Relaxed structures from a DFT study of the gas-phase addition Nb((CH3)3CN)(N(CH3)2)3 + SiH4 → NbH(SiH3NC(CH3)3)(N(CH3)2)3

They can include metastable forms and fragments. Learned potentials proposed many of the starting structures.

A free molecule (10 C, 31 H, 4 N, 1 Nb and 1 Si atoms, singlet), relaxed in ωB97X-D3(BJ):
47
pbc="F F F"
Nb -0.133 -0.756 0.236
C -0.324 3.496 -0.473
H -0.89 4.149 -1.157
H -0.817 3.51 0.511
H 0.682 3.934 -0.362
C -0.258 2.065 -1.023
C 0.491 2.056 -2.364
H 0.469 1.047 -2.801
H 0.026 2.754 -3.079
H 1.543 2.353 -2.229
C -1.689 1.558 -1.254
H -1.691 0.515 -1.616
H -2.19 2.17 -2.02
H -2.281 1.599 -0.33
N 0.435 1.173 -0.062
Si 1.822 1.726 0.78
H 2.416 0.541 1.453
H 2.862 2.328 -0.104
H 1.531 2.731 1.844
C -1.564 0.628 2.36
H -1.84 0.262 3.367
H -2.186 1.52 2.141
H -0.523 0.979 2.411
N -1.748 -0.408 1.353
C -3.131 -0.829 1.31
H -3.476 -1.163 2.308
H -3.255 -1.658 0.603
H -3.798 0 0.997
C 1.874 -1.223 -1.712
H 2.056 -0.523 -2.548
H 2.416 -2.163 -1.923
H 2.336 -0.787 -0.811
N 0.451 -1.473 -1.512
C -0.149 -2.112 -2.66
H -0.036 -1.49 -3.571
H 0.328 -3.089 -2.872
H -1.218 -2.279 -2.479
C 1.075 -1.65 2.844
H 2.129 -1.473 3.134
H 0.501 -0.763 3.142
H 0.697 -2.505 3.436
N 0.96 -1.905 1.421
C 1.733 -3.067 1.021
H 1.536 -3.324 -0.027
H 1.465 -3.945 1.64
H 2.82 -2.894 1.147
H -1.459 -1.616 -0.47
